Relaxed structures: Pm-3m SrTiO3(110) on P42/mnm Bi2MgO6(110)

3 cells of SrTiO3(110) on 1 of Bi2MgO6(110), with [1-11] along [1-10]; the film is strained by +2.1% and +1.0% in the plane and −0.8% along its normal. The learned potential PET-MAD placed the film on the substrate, for up to three pairs of terminations. DFT then relaxed up to 6 Å on each side of the interface, with the rest of the substrate held and the rest of the film rigid, and the same atoms of each slab alone.

The interface (28 Bi, 14 Mg, 147 O, 21 Sr and 21 Ti atoms), relaxed in r2SCAN+rVV10:
231
Lattice="6.825 0 0 0 9.7636 0 0 0 56" pbc="T T F"
O 3.411 0 6.675
O 3.395 3.241 6.78
O 3.41 6.523 6.776
O 1.311 4.885 7.846
O 5.57 1.603 7.94
O 5.515 4.88 7.852
O 1.261 1.596 7.964
Bi 3.416 1.639 7.959
Mg 3.411 4.882 7.957
Bi 3.414 8.125 7.958
O 1.259 8.166 7.959
O 5.568 8.167 7.954
Mg 0 0.001 8.233
Bi 0.006 3.227 8.208
Bi 6.824 6.538 8.206
O 3.411 3.244 9.413
O 3.414 6.515 9.411
O 3.42 9.762 9.358
O 6.821 0 10.211
O 6.822 3.287 10.235
O 6.823 6.475 10.233
O 2.086 1.603 11.513
O 4.739 1.604 11.514
Bi 3.412 3.255 11.507
O 2.055 4.881 11.533
O 4.766 4.881 11.534
Bi 3.41 6.508 11.506
O 2.085 8.159 11.514
O 4.739 8.157 11.517
Mg 3.412 9.762 11.475
Bi 0 1.624 11.576
Mg 6.822 4.881 11.575
Bi 0 8.14 11.576
O 0 3.273 12.839
O 0 6.491 12.839
O 0 0 12.879
O 3.413 0 13.591
O 3.413 3.273 13.63
O 3.413 6.491 13.63
Mg 0 0 14.941
O 1.311 1.609 14.941
Bi 3.413 1.628 14.941
O 5.514 1.609 14.941
Bi 0 3.253 14.941
O 1.35 4.882 14.941
Mg 3.413 4.882 14.941
O 5.475 4.882 14.941
Bi 0 6.51 14.941
Bi 3.413 8.135 14.941
O 1.311 8.155 14.941
O 5.514 8.155 14.941
O 3.413 0 16.291
O 3.413 3.273 16.252
O 3.413 6.491 16.252
O 0 0 17.003
O 0 3.273 17.043
O 0 6.491 17.043
Mg 3.413 0 18.353
Bi 0 1.628 18.353
O 2.102 1.609 18.353
O 4.723 1.609 18.353
Bi 3.413 3.253 18.353
Mg 0 4.882 18.353
O 2.062 4.882 18.353
O 4.763 4.882 18.353
Bi 3.413 6.51 18.353
Bi 0 8.135 18.353
O 2.102 8.155 18.353
O 4.723 8.155 18.353
O 0 0 19.703
O 0 3.273 19.664
O 0 6.491 19.664
O 3.413 0 20.416
O 3.413 3.273 20.455
O 3.413 6.491 20.455
Mg 0 0 21.766
O 1.311 1.609 21.766
Bi 3.413 1.628 21.766
O 5.514 1.609 21.766
Bi 0 3.253 21.766
O 1.35 4.882 21.766
Mg 3.413 4.882 21.766
O 5.475 4.882 21.766
Bi 0 6.51 21.766
Bi 3.413 8.135 21.766
O 1.311 8.155 21.766
O 5.514 8.155 21.766
O 3.413 0 23.116
O 3.413 3.273 23.076
O 3.413 6.491 23.076
O 0 0 23.828
O 0 3.273 23.868
O 0 6.491 23.868
O 2.097 1.613 25.217
O 4.723 1.614 25.151
Bi 6.822 1.634 25.173
Bi 3.42 3.266 25.155
O 2.062 4.888 25.163
O 4.759 4.907 25.158
Mg 6.823 4.882 25.177
Bi 3.402 6.513 25.202
O 4.719 8.138 25.168
Bi 6.818 8.127 25.161
O 2.094 8.159 25.199
Mg 3.424 9.76 25.209
O 6.781 3.286 26.501
O 0.007 6.479 26.497
O 6.736 9.751 26.475
O 3.495 3.32 27.21
O 3.403 6.498 27.326
O 3.573 9.737 27.346
O 1.318 1.508 28.357
O 1.337 8.273 28.378
Bi 3.413 1.702 28.545
O 5.496 8.024 28.531
Mg 6.663 9.721 28.458
O 5.524 1.62 28.585
Bi 0.085 3.192 28.599
O 1.425 4.842 28.563
Mg 3.502 4.896 28.614
Bi 0.162 6.517 28.585
Bi 3.404 8.109 28.697
O 5.613 4.906 28.978
O 3.446 3.273 29.802
O 3.207 0.208 30.09
O 3.309 6.528 30.113
O 0.492 2.733 30.594
O 0.548 7.039 30.567
O 5.747 9.339 30.795
Ti 4.458 0.243 31.762
Sr 1 0.27 31.763
Ti 1.914 6.832 31.869
Sr 5.308 6.863 31.895
O 5.112 1.94 32.033
Sr 2.959 3.5 32.05
O 2.974 8.347 32.031
Ti 6.52 3.486 32.091
O 0.776 4.979 32.099
O 5.144 4.425 33.042
O 2.86 1.143 33.17
O 3 5.902 33.151
O 0.698 7.595 33.171
O 0.609 2.608 33.365
O 5.204 9.207 33.378
Sr 5.311 1.805 34.646
Ti 1.975 1.851 34.631
Ti 4.213 5.172 34.594
O 5.288 6.716 34.605
Sr 3.055 8.391 34.591
Ti 6.48 8.434 34.605
O 0.752 0.183 34.67
O 2.992 3.473 34.657
Sr 0.806 5.174 34.661
O 3.063 1.004 35.947
O 5.324 4.277 35.897
O 3.03 5.93 35.94
O 0.755 2.64 36.03
O 0.758 7.501 35.958
O 5.33 9.147 36.029
Sr 0.765 0.218 37.34
Ti 4.177 0.218 37.34
O 5.315 1.846 37.34
Sr 3.04 3.473 37.34
Ti 6.452 3.473 37.34
O 0.765 5.1 37.34
Ti 1.902 6.728 37.34
Sr 5.315 6.728 37.34
O 3.04 8.355 37.34
O 3.04 1.032 38.709
O 0.765 2.659 38.709
O 5.315 4.287 38.709
O 3.04 5.914 38.709
O 0.765 7.541 38.709
O 5.315 9.168 38.709
O 0.765 0.218 40.077
Ti 1.902 1.846 40.077
Sr 5.315 1.846 40.077
O 3.04 3.473 40.077
Sr 0.765 5.1 40.077
Ti 4.177 5.1 40.077
O 5.315 6.728 40.077
Sr 3.04 8.355 40.077
Ti 6.452 8.355 40.077
O 3.04 1.032 41.446
O 0.765 2.659 41.446
O 5.315 4.287 41.446
O 3.04 5.914 41.446
O 0.765 7.541 41.446
O 5.315 9.168 41.446
Sr 0.765 0.218 42.814
Ti 4.177 0.218 42.814
O 5.315 1.846 42.814
Sr 3.04 3.473 42.814
Ti 6.452 3.473 42.814
O 0.765 5.1 42.814
Ti 1.902 6.728 42.814
Sr 5.315 6.728 42.814
O 3.04 8.355 42.814
O 3.04 1.032 44.182
O 0.765 2.659 44.182
O 5.315 4.287 44.182
O 3.04 5.914 44.182
O 0.765 7.541 44.182
O 5.315 9.168 44.182
O 0.754 0.229 45.548
Sr 5.345 1.821 45.516
O 3.029 3.483 45.548
Sr 0.795 5.075 45.516
O 5.304 6.738 45.548
Sr 3.07 8.33 45.516
Ti 1.954 1.812 45.561
Ti 4.229 5.066 45.561
Ti 6.504 8.321 45.561
O 0.604 2.777 46.75
O 2.879 6.031 46.75
O 5.154 9.286 46.75
O 2.856 1.174 47.066
O 5.131 4.428 47.066
O 0.582 7.683 47.066
Ti 4.395 0.062 48.29
Sr 0.822 0.187 48.272
Ti 6.67 3.317 48.29
Sr 3.096 3.442 48.272
Ti 2.12 6.572 48.29
Sr 5.371 6.696 48.272
O 5.193 1.936 48.369
O 0.643 5.191 48.369
O 2.918 8.445 48.369
O 0.983 2.516 49.333
O 3.258 5.771 49.333
O 5.533 9.025 49.333

The strained slab of Pm-3m SrTiO3(110) alone (63 O, 21 Sr and 21 Ti atoms), relaxed in r2SCAN+rVV10:
105
Lattice="6.825 0 0 0 9.7636 0 0 0 32" pbc="T T F"
O 0.915 2.56 6.766
O 3.19 5.815 6.766
O 5.465 9.069 6.766
Ti 4.326 0.092 7.82
Sr 0.757 0.221 7.783
O 5.157 1.966 7.751
Ti 6.601 3.347 7.82
Sr 3.032 3.475 7.783
O 0.608 5.221 7.752
Ti 2.051 6.601 7.82
Sr 5.307 6.73 7.784
O 2.882 8.476 7.751
O 2.797 1.221 8.964
O 5.072 4.476 8.963
O 0.523 7.73 8.964
O 0.548 2.816 9.363
O 2.823 6.071 9.363
O 5.098 9.325 9.363
O 0.725 0.267 10.512
Ti 1.898 1.79 10.501
O 3 3.522 10.512
Ti 4.173 5.044 10.501
O 5.275 6.776 10.512
Ti 6.448 8.299 10.501
Sr 5.305 1.829 10.566
Sr 0.754 5.084 10.566
Sr 3.03 8.339 10.566
O 3.06 1.019 11.807
O 5.335 4.274 11.807
O 0.786 7.529 11.807
O 0.784 2.656 11.956
O 3.059 5.911 11.956
O 5.333 9.165 11.956
Sr 0.763 0.215 13.252
Ti 4.176 0.215 13.252
O 5.314 1.843 13.252
Sr 3.039 3.47 13.252
Ti 6.451 3.47 13.252
O 0.763 5.097 13.252
Ti 1.901 6.724 13.252
Sr 5.314 6.724 13.252
O 3.039 8.352 13.252
O 3.039 1.029 14.62
O 0.763 2.656 14.62
O 5.314 4.284 14.62
O 3.039 5.911 14.62
O 0.763 7.538 14.62
O 5.314 9.165 14.62
O 0.763 0.215 15.988
Ti 1.901 1.843 15.988
Sr 5.314 1.843 15.988
O 3.039 3.47 15.988
Sr 0.763 5.097 15.988
Ti 4.176 5.097 15.988
O 5.314 6.724 15.988
Sr 3.039 8.352 15.988
Ti 6.451 8.352 15.988
O 3.039 1.029 17.357
O 0.763 2.656 17.357
O 5.314 4.284 17.357
O 3.039 5.911 17.357
O 0.763 7.538 17.357
O 5.314 9.165 17.357
Sr 0.763 0.215 18.725
Ti 4.176 0.215 18.725
O 5.314 1.843 18.725
Sr 3.039 3.47 18.725
Ti 6.451 3.47 18.725
O 0.763 5.097 18.725
Ti 1.901 6.724 18.725
Sr 5.314 6.724 18.725
O 3.039 8.352 18.725
O 3.039 1.029 20.093
O 0.763 2.656 20.093
O 5.314 4.284 20.093
O 3.039 5.911 20.093
O 0.763 7.538 20.093
O 5.314 9.165 20.093
Sr 5.344 1.818 21.427
Sr 0.794 5.072 21.427
Sr 3.069 8.327 21.427
O 0.753 0.226 21.459
Ti 1.953 1.809 21.472
O 3.028 3.48 21.459
Ti 4.228 5.063 21.472
O 5.303 6.735 21.459
Ti 6.503 8.318 21.472
O 0.603 2.773 22.662
O 2.878 6.028 22.662
O 5.153 9.283 22.662
O 2.855 1.171 22.977
O 5.13 4.425 22.977
O 0.58 7.68 22.977
Ti 4.394 0.059 24.201
Sr 0.82 0.184 24.184
Ti 6.669 3.314 24.201
Sr 3.095 3.439 24.184
Ti 2.119 6.568 24.201
Sr 5.37 6.693 24.184
O 5.192 1.933 24.28
O 0.642 5.188 24.28
O 2.917 8.442 24.28
O 0.982 2.513 25.244
O 3.256 5.768 25.244
O 5.532 9.022 25.244
